Relaxed structures from a DFT study of these cases:
- an O vacancy with added H near the interface of amorphous Al2O3 on amorphous InGaZn4O7
- an O vacancy near the interface of amorphous Al2O3 on amorphous InGaZn4O7

They can include metastable forms and reference structures, such as a clean host or a free molecule. Learned potentials proposed many of the starting structures, and made any amorphous part.

A periodic cell (Al52Ga11HIn11O154Zn44, charge +3), relaxed in r2SCAN:
273
Lattice="11 0 0 0 11 0 0 0 25.5228" pbc="T T T"
O 2.18 0.287 0.042
Zn 3.601 4.369 0.04
Al 3.621 1.317 0.05
Zn 0.551 1.306 0.157
O 5.59 3.948 0.151
Zn 2.332 6.855 0.228
Al 10.64 4.579 0.322
O 8.535 7.633 0.283
Zn 10.537 7.885 0.397
Zn 5.075 8.61 0.362
Ga 6.662 0.471 0.499
In 7.35 5.693 0.496
O 7.003 9.692 0.595
O 3.199 8.775 0.767
Zn 8.64 2.296 1.378
O 2.988 5.575 1.435
O 6.013 7.141 1.428
O 4.004 1.835 1.711
O 10.446 1.562 1.838
O 7.775 4.035 2.008
O 6.918 1.359 2.111
O 10.784 4.503 2.144
O 0.834 7.58 2.103
In 7.733 8.44 2.134
In 5.722 3.152 2.272
Zn 4.449 6.49 2.383
Zn 1.356 5.706 2.558
Zn 2.357 8.846 2.573
Zn 10.748 10.9 2.788
O 9.561 9.383 2.974
Ga 3.11 0.912 3.052
O 1.718 10.65 3.057
Zn 0.386 2.748 3.151
O 4.835 4.802 3.285
O 8.546 6.813 3.253
In 9.034 4.696 3.566
Zn 10.551 7.726 3.552
O 3.804 7.897 3.606
O 6.996 9.581 3.704
O 2.195 2.379 3.818
Zn 6.396 0.606 3.851
O 4.46 10.951 3.861
O 5.557 2.457 4.416
O 1.952 5.437 4.445
Zn 5.254 8.978 4.419
Ga 8.724 10.01 4.623
O 10.27 3.323 4.711
In 3.42 3.823 4.665
O 10.367 0.116 4.838
Zn 5.743 5.654 4.765
O 1.001 8.41 4.845
O 7.6 4.948 5.142
Ga 8.153 6.896 5.14
Zn 2.645 7.259 5.051
Zn 1.178 10.371 5.116
O 10.08 6.292 5.167
O 7.768 0.432 5.377
O 6.34 7.333 5.409
Zn 4.402 0.529 5.722
In 0.406 4.798 5.803
Zn 9.518 1.564 5.929
O 8.914 8.54 5.871
O 4.683 4.62 6.08
O 2.544 0.238 6.211
In 6.529 3.239 6.166
O 5.142 9.704 6.282
In 10.872 7.989 6.564
O 1.879 3.593 6.693
O 3.288 7.676 6.827
Zn 6.707 10.768 6.903
Zn 1.601 1.65 7.018
O 5.539 1.397 7.107
Zn 5.371 7.962 7.099
O 8.279 2.497 7.154
H 8.052 8.947 7.263
Zn 2.945 9.589 7.411
O 0.52 6.197 7.524
O 10.792 1.52 7.606
O 0.881 9.464 7.567
Zn 4.671 5.085 7.953
O 7.512 9.313 8.009
O 6.231 3.991 8.223
Zn 2.338 6.819 8.248
Zn 9.757 2.922 8.524
O 5.617 6.736 8.543
Zn 4.302 1.164 8.588
Ga 2.02 3.822 8.557
Zn 0.171 10.884 8.648
Zn 7.035 2.309 8.741
O 2.661 2.131 8.916
O 3.958 10.28 8.963
O 3.127 5.157 9.121
Zn 7.146 5.523 9.089
Zn 10.388 5.705 9.105
O 8.826 4.609 9.275
O 0.437 3.994 9.463
O 9.679 10.394 9.82
O 2.333 7.715 9.899
In 8.453 8.762 9.861
O 5.759 1.453 9.998
O 8.601 2.165 10.08
O 10.327 7.291 10.21
O 1.279 0.073 10.313
Zn 5.465 7.353 10.374
O 7.494 7.061 10.474
Zn 5.456 10.553 10.622
In 2.826 9.599 10.666
Ga 8.617 0.546 10.895
In 2.276 1.77 11.041
Ga 8.466 3.764 11.117
Ga 0.98 7.352 11.068
O 7.325 10.233 11.145
O 6.643 4.074 11.249
Zn 3.414 5.226 11.206
O 4.75 8.86 11.317
Ga 5.464 2.639 11.381
O 3.748 3.297 11.512
Zn 0.48 4.378 11.456
Zn 10.924 10.289 11.546
O 3.715 0.323 11.719
O 9.668 4.987 11.838
O 4.917 6.193 11.925
Zn 8.924 6.865 11.861
O 1.644 5.849 12.024
O 1.154 8.899 12.039
O 0.728 2.631 12.169
O 9.666 0.466 12.377
O 9.338 8.655 12.56
O 8.43 2.737 12.848
Zn 6.425 5.37 12.785
O 5.72 1.651 13.045
Zn 4.712 7.834 13.045
Zn 7.767 9.624 13.071
Ga 10.16 2.084 13.234
Al 4.216 0.558 13.389
O 7.987 6.237 13.626
Zn 10.938 8.608 13.676
Zn 9.652 5.296 13.855
O 2.962 7.561 13.863
Zn 4.278 3.344 14.034
Al 1.955 6.107 14.044
O 3.217 1.708 14.121
Ga 7.104 2.483 14.112
O 6.34 8.346 14.091
Zn 1.577 2.678 14.182
O 2.662 4.452 14.195
O 0.158 6.7 14.195
O 6.141 4.112 14.3
O 4.215 10.01 14.312
O 0.226 1.252 14.427
O 10.473 3.71 14.402
O 7.16 10.681 14.566
O 1.189 9.631 14.804
Al 2.82 8.952 14.931
Al 7.548 7.334 14.994
Al 5.762 9.777 15.264
Al 0.328 10.992 15.562
O 7.796 1.917 15.727
O 9.066 7.812 15.813
O 9.664 10.415 15.915
Al 8.093 0.205 15.956
O 4.292 5.704 15.979
O 1.742 6.013 15.951
Al 0.11 6.746 16.042
O 4.55 3.247 16.114
Al 10.732 3.767 16.133
Al 2.908 4.456 16.131
Al 5.853 4.793 16.058
O 1.468 3.239 16.243
O 6.759 6.392 16.215
O 5.309 0.168 16.537
O 10.061 5.41 16.555
O 3.161 8.44 16.57
O 6.427 8.927 16.681
O 7.364 4.156 16.957
Al 9.697 8.979 16.97
O 0.863 0.511 17.072
Al 4.804 1.796 17.093
O 0.304 8.217 17.061
O 9.817 2.849 17.25
Al 3.495 6.501 17.408
Al 1.578 1.978 17.533
Al 7.924 2.522 17.534
Al 8.525 5.35 17.543
O 7.716 0.082 17.708
Al 6.404 7.471 17.79
Al 1.901 8.668 17.824
O 3.254 1.528 17.916
O 3.028 4.74 17.906
Al 6.074 10.272 17.975
O 6.126 2.349 18.188
O 5.008 6.55 18.415
O 7.764 6.601 18.545
O 2.394 7.204 18.61
O 9.429 9.445 18.662
O 2.207 10.042 18.843
O 1.06 2.937 18.915
O 5.939 8.829 19.046
O 8.742 1.921 19.126
Al 10.166 3.068 19.119
O 9.156 4.578 19.089
O 5.072 0.142 19.32
Al 8.92 0.159 19.253
Al 3.311 0.356 19.251
Al 2.477 4.18 19.458
Al 5.709 3.096 19.718
O 6.429 4.691 20.049
O 3.9 3.096 20.076
O 1.111 5.278 20.067
Al 8.161 5.624 20.142
Al 5.168 5.932 20.066
O 0.695 8.409 20.133
Al 9.967 8.517 20.059
O 10.655 0.245 20.262
Al 1.986 6.957 20.317
Al 1.169 10.138 20.415
O 9.296 7.007 20.457
Al 4.997 8.656 20.544
O 3.546 5.578 20.623
O 7.733 10.793 20.562
O 2.426 0.436 20.796
Al 6.083 0.343 20.861
O 10.513 3.012 20.961
O 3.269 8.344 20.962
O 5.857 2.063 21.146
O 5.829 7.175 21.164
Al 0.562 4.34 21.424
Al 10.733 1.407 21.683
O 9.503 9.178 21.663
O 5.272 9.979 21.659
Al 4.186 2.61 21.82
O 8.372 5.524 22.006
O 2.174 3.739 22.063
O 1.799 6.626 22.13
Al 9.011 7.277 22.186
Al 8.373 10.456 22.242
O 0.94 10.052 22.36
O 9.23 1.084 22.542
Al 3.263 5.337 22.49
Al 2.334 0.303 22.587
Al 2.933 8.077 22.727
O 3.936 1.142 22.796
O 4.665 4.059 22.783
O 6.818 0.308 23.001
O 1.05 1.595 22.978
O 10.787 4.795 22.973
Al 5.934 7.233 23.036
O 7.623 7.889 23.036
O 4.173 6.842 23.144
Al 8.958 4.544 23.302
O 10.402 7.479 23.299
O 7.544 3.35 23.361
Al 10.593 9.302 23.368
Al 5.056 10.557 23.386
Al 7.89 1.636 23.539
O 3.241 9.837 23.502
Al 0.783 6.344 23.639
Al 1.642 3.253 23.794
Al 6.016 4.171 23.899
O 8.934 9.902 23.928
O 2.288 5.094 24.104
O 6.462 5.846 24.097
O 5.751 8.851 24.098
O 1.896 7.865 24.208
Al 7.695 8.822 24.583
O 3.019 2.725 24.798
Al 2.107 9.547 25.016
O 5.054 0.389 25.099
O 0.387 3.156 25.132
O 9.034 4.726 25.093
O 0.278 9.541 25.096
O 8.019 1.462 25.268
O 0.341 6.128 25.428

A periodic cell (Al52Ga11HIn11O154Zn44, charge +3), relaxed in r2SCAN:
273
Lattice="11 0 0 0 11 0 0 0 25.5228" pbc="T T T"
O 2.148 0.294 0.026
Zn 3.567 4.382 0.049
Al 3.593 1.317 0.064
O 5.556 3.97 0.141
Zn 0.532 1.333 0.157
Zn 2.326 6.861 0.205
Al 10.628 4.597 0.339
O 8.522 7.64 0.258
Zn 5.069 8.636 0.349
Ga 6.65 0.493 0.447
Zn 10.532 7.905 0.44
In 7.341 5.717 0.49
O 6.99 9.713 0.551
O 3.188 8.786 0.754
Zn 8.6 2.33 1.361
O 2.964 5.607 1.436
O 5.995 7.168 1.42
O 3.958 1.829 1.726
O 10.423 1.618 1.827
O 6.847 1.429 2.025
O 7.756 4.083 2
O 0.812 7.62 2.148
In 7.73 8.46 2.091
In 5.679 3.23 2.245
O 10.768 4.531 2.167
Zn 4.409 6.567 2.387
Zn 1.337 5.751 2.578
Zn 2.367 8.866 2.56
Zn 10.762 10.949 2.745
O 9.555 9.448 2.86
Ga 3.079 0.938 3.092
O 1.71 10.65 3.061
Zn 0.361 2.78 3.165
O 8.579 6.855 3.243
O 4.788 4.883 3.27
In 9 4.734 3.583
Zn 10.518 7.819 3.603
O 6.957 9.646 3.592
Zn 6.269 0.676 3.727
O 3.795 7.963 3.656
O 2.157 2.396 3.856
O 4.407 10.951 3.928
O 5.456 2.563 4.329
Zn 5.329 9.01 4.435
O 1.944 5.477 4.46
Ga 8.691 10.116 4.475
O 10.24 3.357 4.748
In 3.431 3.837 4.673
Zn 5.688 5.732 4.744
O 10.384 0.162 4.793
O 7.837 0.701 4.956
O 0.893 8.37 4.977
O 7.527 4.968 5.108
Ga 8.118 6.98 5.112
Zn 2.591 7.326 5.085
Zn 1.107 10.316 5.095
O 9.97 6.281 5.295
O 6.301 7.396 5.394
O 8.864 8.672 5.661
Zn 4.298 0.368 5.815
Zn 9.52 1.667 5.819
In 0.413 4.852 5.815
In 6.421 3.321 6.124
O 4.643 4.731 6.098
O 2.429 0.142 6.267
O 5.622 9.919 6.352
Zn 6.855 0.419 6.636
O 1.888 3.6 6.674
In 10.646 7.967 6.701
O 3.34 7.836 6.831
O 5.223 1.642 6.956
Zn 1.599 1.681 6.985
O 7.959 2.061 7.148
Zn 5.348 8.166 7.098
O 0.632 6.193 7.532
H 8.268 8.104 7.463
O 10.746 1.59 7.556
Zn 2.692 9.595 7.565
O 0.747 9.378 7.727
Zn 4.828 5.264 7.96
O 6.435 4.213 8.13
O 8.828 7.593 8.074
Zn 2.399 6.855 8.226
Ga 2.129 3.86 8.521
O 5.746 6.942 8.513
Zn 4.312 1.163 8.566
Zn 0.1 10.936 8.605
Zn 9.907 2.894 8.675
Zn 7.049 2.537 8.84
O 2.661 2.134 8.891
Zn 7.446 5.799 8.877
O 3.95 10.28 8.935
O 3.245 5.188 9.087
Zn 10.495 5.681 9.078
O 8.935 4.545 9.257
O 0.572 3.987 9.506
O 9.572 10.399 9.678
O 2.415 7.703 9.918
O 5.777 1.471 9.959
In 8.82 8.551 10.047
O 8.629 2.153 10.098
O 1.266 0.084 10.259
O 10.464 7.133 10.357
Zn 5.58 7.376 10.406
O 7.554 6.993 10.577
Zn 5.484 10.544 10.592
In 2.853 9.613 10.662
Ga 8.574 0.487 10.835
In 2.263 1.794 10.992
Ga 8.463 3.736 11.145
Ga 1.111 7.322 11.133
O 7.319 10.175 11.128
Zn 3.481 5.214 11.172
O 6.644 4 11.281
O 4.768 8.872 11.325
Ga 5.45 2.587 11.402
O 3.75 3.284 11.504
Zn 0.508 4.378 11.489
Zn 0.01 10.379 11.569
O 3.699 0.341 11.698
O 9.68 4.899 11.902
O 4.953 6.194 11.916
Zn 8.923 6.734 11.992
O 1.182 8.93 12.03
O 1.723 5.808 12.06
O 0.72 2.603 12.163
O 9.652 0.437 12.309
O 9.322 8.612 12.483
Zn 6.418 5.325 12.787
O 8.425 2.687 12.876
O 5.71 1.599 13.05
Zn 4.706 7.821 13.036
Zn 7.727 9.584 13.032
Ga 10.153 2.039 13.216
Al 4.197 0.526 13.38
Zn 10.929 8.575 13.631
O 7.981 6.166 13.694
Zn 9.638 5.21 13.934
O 2.961 7.529 13.858
Al 1.963 6.065 14.046
O 3.216 1.67 14.147
Ga 7.09 2.44 14.12
Zn 4.268 3.307 14.052
O 6.347 8.316 14.083
Zn 1.567 2.629 14.185
O 2.657 4.407 14.214
O 0.147 6.67 14.17
O 6.126 4.071 14.305
O 4.209 9.975 14.302
O 0.241 1.159 14.354
O 10.494 3.633 14.425
O 7.165 10.649 14.554
O 1.171 9.572 14.798
Al 2.812 8.916 14.928
Al 7.534 7.311 15.019
Al 5.761 9.755 15.256
Al 0.323 10.948 15.544
O 7.783 1.886 15.736
O 9.07 7.784 15.808
O 1.718 5.982 15.941
O 9.657 10.386 15.909
Al 8.086 0.175 15.953
O 4.277 5.68 15.979
Al 0.091 6.732 16.023
O 4.544 3.226 16.129
Al 2.898 4.426 16.137
Al 5.838 4.765 16.063
Al 10.742 3.738 16.154
O 6.739 6.368 16.227
O 1.468 3.201 16.251
O 5.306 0.141 16.531
O 10.044 5.383 16.532
O 3.153 8.414 16.569
O 6.437 8.903 16.67
O 0.859 0.486 17.046
O 7.357 4.131 16.955
Al 9.692 8.957 16.971
Al 4.797 1.768 17.097
O 0.295 8.191 17.061
O 9.811 2.823 17.258
Al 3.488 6.478 17.411
Al 1.572 1.944 17.539
Al 7.914 2.496 17.536
Al 8.514 5.327 17.542
O 7.711 0.063 17.707
Al 6.392 7.449 17.793
Al 1.891 8.648 17.823
O 3.247 1.502 17.919
O 3.011 4.723 17.907
Al 6.071 10.253 17.973
O 6.118 2.328 18.189
O 5 6.526 18.416
O 7.76 6.585 18.541
O 2.388 7.186 18.609
O 9.421 9.429 18.657
O 2.196 10.028 18.836
O 1.05 2.913 18.914
O 5.921 8.809 19.034
O 8.726 1.906 19.131
Al 10.155 3.049 19.124
O 9.149 4.563 19.085
O 5.067 0.126 19.313
Al 8.913 0.144 19.253
Al 3.305 0.332 19.253
Al 2.461 4.164 19.459
Al 5.701 3.087 19.712
O 6.421 4.681 20.046
O 3.89 3.09 20.072
O 1.098 5.266 20.06
Al 8.155 5.61 20.14
Al 5.156 5.918 20.07
O 0.688 8.399 20.125
Al 9.961 8.501 20.051
O 10.645 0.24 20.249
Al 1.976 6.943 20.315
O 9.294 6.99 20.45
Al 1.155 10.129 20.411
Al 4.983 8.648 20.538
O 3.531 5.571 20.622
O 7.716 10.776 20.552
O 2.411 0.424 20.79
Al 6.074 0.337 20.86
O 10.504 3.007 20.96
O 3.255 8.338 20.955
O 5.849 2.057 21.141
O 5.813 7.168 21.158
Al 0.546 4.34 21.426
O 9.491 9.169 21.646
O 5.253 9.975 21.649
Al 10.724 1.4 21.677
Al 4.18 2.61 21.817
O 8.356 5.523 22.004
O 2.159 3.741 22.063
O 1.782 6.621 22.127
Al 8.996 7.276 22.176
Al 8.363 10.448 22.229
O 0.916 10.057 22.354
O 9.212 1.081 22.514
Al 3.246 5.336 22.489
Al 2.317 0.305 22.583
Al 2.918 8.076 22.72
O 3.919 1.142 22.781
O 4.653 4.061 22.776
O 6.802 0.308 22.988
O 1.034 1.599 22.976
O 10.77 4.798 22.971
Al 5.918 7.237 23.03
O 7.605 7.899 23.016
O 4.157 6.84 23.14
Al 8.943 4.551 23.307
O 10.384 7.477 23.287
O 7.526 3.357 23.357
Al 10.58 9.296 23.368
Al 5.031 10.559 23.375
Al 7.879 1.642 23.514
O 3.22 9.84 23.491
Al 0.761 6.348 23.639
Al 1.63 3.258 23.795
Al 5.999 4.182 23.896
O 8.926 9.905 23.909
O 2.271 5.1 24.104
O 6.455 5.855 24.09
O 5.728 8.853 24.077
O 1.878 7.871 24.195
Al 7.682 8.832 24.561
O 3.008 2.729 24.8
Al 2.086 9.554 25.007
O 5.023 0.395 25.084
O 0.381 3.182 25.135
O 9.025 4.733 25.095
O 0.261 9.537 25.092
O 8.036 1.465 25.238
O 0.327 6.148 25.439

A periodic cell (Al52Ga11HIn11O154Zn44, charge +1), relaxed in r2SCAN:
273
Lattice="11 0 0 0 11 0 0 0 25.5228" pbc="T T T"
Al 3.594 1.317 0.022
Zn 3.55 4.367 0.062
Zn 0.525 1.312 0.208
O 5.545 3.947 0.157
Al 10.623 4.577 0.331
Zn 2.277 6.879 0.268
O 8.505 7.625 0.27
Zn 5.027 8.584 0.338
Ga 6.632 0.467 0.482
Zn 10.505 7.887 0.495
In 7.33 5.692 0.554
O 6.987 9.694 0.564
O 3.154 8.78 0.758
Zn 8.601 2.293 1.385
O 2.932 5.573 1.441
O 5.924 7.139 1.39
O 3.944 1.835 1.68
O 10.397 1.539 1.842
O 7.731 4.005 2.014
O 6.858 1.373 2.08
O 10.754 4.484 2.138
In 7.678 8.436 2.116
O 0.769 7.583 2.167
In 5.649 3.147 2.284
Zn 4.392 6.488 2.41
Zn 1.302 5.706 2.594
Zn 2.315 8.856 2.583
Zn 10.745 10.873 2.833
O 9.521 9.358 2.925
Ga 3.032 0.902 3.029
O 1.671 10.638 2.978
Zn 0.337 2.733 3.159
O 8.309 6.73 3.151
O 4.776 4.792 3.292
In 8.998 4.688 3.582
O 3.702 7.88 3.619
O 6.904 9.592 3.642
Zn 10.537 7.763 3.704
Zn 6.325 0.575 3.78
O 2.155 2.399 3.763
O 4.409 10.928 3.762
O 5.416 2.428 4.431
O 1.929 5.438 4.449
Zn 5.154 8.994 4.401
Ga 8.649 10.025 4.549
O 10.235 3.278 4.723
In 3.362 3.805 4.709
O 10.316 0.095 4.836
Zn 5.655 5.665 4.785
O 9.985 6.171 4.963
Ga 8.063 6.893 5.045
O 7.508 4.925 5.13
Zn 2.546 7.285 5.12
O 0.853 8.339 5.07
O 7.706 0.48 5.267
O 6.257 7.357 5.364
Zn 1.023 10.293 5.426
Zn 4.379 0.68 5.595
O 8.848 8.517 5.648
In 0.37 4.818 5.786
Zn 9.488 1.583 5.889
O 2.555 0.344 6.113
O 4.65 4.607 6.107
In 6.493 3.253 6.17
O 5.009 9.782 6.227
O 1.875 3.587 6.662
O 3.349 7.683 6.831
Zn 6.623 10.861 6.814
In 10.678 8.041 6.89
Zn 1.58 1.656 7.022
H 7.851 8.976 6.967
O 5.493 1.462 7.071
O 8.245 2.466 7.132
Zn 5.449 8.049 7.103
Zn 3.089 9.658 7.314
O 0.603 6.122 7.487
O 0.988 9.635 7.466
O 10.771 1.516 7.598
O 7.341 9.305 7.751
Zn 4.727 5.158 7.962
O 6.277 4.039 8.225
Zn 2.381 6.826 8.224
Zn 9.751 2.897 8.512
Ga 2.051 3.845 8.526
O 5.693 6.778 8.531
Zn 4.302 1.195 8.571
Zn 0.161 10.896 8.682
Zn 7.054 2.346 8.759
O 2.655 2.137 8.91
Zn 7.246 5.564 9.043
O 4.017 10.308 8.958
O 3.176 5.151 9.125
Zn 10.472 5.661 9.093
In 8.901 8.372 9.086
O 8.886 4.566 9.267
O 0.505 3.963 9.499
O 9.629 10.233 9.773
O 2.392 7.717 9.879
O 5.745 1.487 9.96
O 8.627 2.101 10.065
O 1.261 0.04 10.325
O 7.668 7.173 10.333
O 10.523 7.118 10.376
Zn 5.671 7.453 10.364
In 2.855 9.616 10.625
Zn 5.493 10.555 10.595
Ga 8.624 0.426 10.836
In 2.264 1.759 11.017
Ga 8.516 3.704 11.11
Zn 3.549 5.209 11.174
Ga 1.166 7.289 11.155
O 6.697 4.023 11.273
O 4.766 8.861 11.299
Ga 5.493 2.611 11.388
O 7.226 10.417 11.356
Zn 0.521 4.399 11.466
Zn 10.863 10.083 11.491
O 3.783 3.281 11.552
O 3.712 0.337 11.72
O 9.689 4.944 11.83
Zn 8.995 6.987 11.784
O 5.043 6.209 11.878
O 1.793 5.786 12.093
O 1.262 8.873 12.076
O 0.793 2.65 12.207
O 9.78 0.47 12.255
O 9.448 8.69 12.668
Zn 6.511 5.349 12.77
O 8.471 2.692 12.873
Zn 4.763 7.833 13.002
Zn 7.811 9.636 13.039
O 5.703 1.676 13.094
Ga 10.205 2.034 13.18
Al 4.213 0.549 13.389
O 8.052 6.267 13.586
Zn 0.043 8.598 13.72
Zn 9.711 5.306 13.792
O 3.045 7.54 13.896
Zn 4.315 3.296 14.007
Ga 7.142 2.462 14.119
Al 2.047 6.079 14.063
O 6.375 8.337 14.094
O 3.218 1.666 14.184
Zn 1.595 2.674 14.18
O 0.253 6.675 14.232
O 6.194 4.107 14.307
O 2.724 4.423 14.252
O 4.259 10.003 14.311
O 10.518 3.729 14.396
O 0.208 1.266 14.467
O 7.214 10.664 14.597
O 1.262 9.644 14.845
Al 2.886 8.946 14.94
Al 7.596 7.327 14.967
Al 5.809 9.763 15.248
Al 0.366 10.994 15.578
O 7.81 1.904 15.758
O 9.076 7.805 15.838
O 9.709 10.41 15.95
Al 8.135 0.195 15.975
Al 5.9 4.783 16.04
O 4.346 5.681 16.003
O 1.842 6.022 16.01
O 4.585 3.224 16.114
Al 10.753 3.756 16.12
Al 0.193 6.713 16.066
Al 2.98 4.406 16.151
O 6.821 6.378 16.206
O 1.491 3.239 16.264
O 5.323 0.155 16.544
O 10.113 5.407 16.587
O 3.204 8.436 16.588
O 6.402 8.905 16.69
O 7.389 4.153 16.967
Al 9.73 8.96 16.973
O 0.889 0.512 17.096
Al 4.826 1.777 17.092
O 0.339 8.203 17.066
O 9.841 2.847 17.252
Al 3.484 6.482 17.388
Al 1.599 1.982 17.544
Al 7.944 2.529 17.534
Al 8.542 5.368 17.527
O 7.729 0.039 17.72
Al 6.406 7.456 17.782
Al 1.933 8.663 17.821
O 3.274 1.524 17.928
O 3.069 4.706 17.931
Al 6.076 10.249 17.971
O 6.145 2.336 18.195
O 5.003 6.556 18.417
O 7.762 6.591 18.555
O 2.398 7.19 18.612
O 9.455 9.425 18.668
O 1.075 2.925 18.936
O 2.217 10.028 18.855
O 8.759 1.903 19.114
Al 10.177 3.064 19.11
O 9.155 4.569 19.083
O 5.957 8.818 19.06
Al 8.924 0.139 19.246
O 5.077 0.131 19.323
Al 3.316 0.348 19.259
Al 2.485 4.172 19.48
Al 5.711 3.08 19.717
O 6.423 4.678 20.045
O 3.905 3.073 20.096
O 1.102 5.277 20.059
Al 8.158 5.61 20.135
Al 5.16 5.918 20.056
Al 9.976 8.498 20.064
O 0.702 8.4 20.152
O 10.658 0.238 20.268
Al 1.984 6.947 20.317
Al 1.167 10.131 20.424
O 9.309 6.983 20.456
Al 5.002 8.636 20.543
O 3.541 5.557 20.623
O 7.739 10.786 20.561
O 2.427 0.416 20.805
Al 6.089 0.326 20.86
O 10.499 3.015 20.954
O 3.274 8.322 20.964
O 5.873 2.049 21.148
O 5.822 7.151 21.167
Al 0.539 4.351 21.422
Al 10.721 1.411 21.677
O 9.493 9.164 21.656
O 5.271 9.964 21.653
Al 4.212 2.593 21.831
O 8.351 5.519 22.003
O 2.149 3.75 22.054
O 1.791 6.614 22.128
Al 9 7.269 22.18
Al 8.375 10.449 22.241
O 0.923 10.048 22.379
O 9.218 1.085 22.537
Al 3.244 5.32 22.494
Al 2.319 0.3 22.599
Al 2.931 8.057 22.729
O 3.932 1.127 22.792
O 4.659 4.049 22.787
O 6.811 0.295 22.994
O 1.039 1.603 22.953
O 10.759 4.791 22.975
Al 5.928 7.212 23.041
O 7.61 7.887 23.024
O 4.166 6.817 23.145
Al 8.925 4.555 23.32
O 10.391 7.464 23.284
O 7.52 3.348 23.369
Al 10.584 9.278 23.387
Al 5.043 10.536 23.38
Al 7.874 1.633 23.534
O 3.234 9.817 23.488
Al 0.771 6.34 23.65
Al 1.617 3.252 23.785
Al 5.995 4.173 23.927
O 8.927 9.892 23.92
O 2.256 5.088 24.101
O 6.471 5.84 24.113
O 5.729 8.835 24.085
O 1.886 7.851 24.2
Al 7.684 8.812 24.579
O 3.01 2.731 24.765
Al 2.077 9.54 25.002
O 5.027 0.379 25.081
O 0.373 3.154 25.131
O 9.012 4.724 25.107
O 0.256 9.503 25.111
O 8 1.454 25.259
O 0.314 6.137 25.439
O 2.144 0.299 25.476
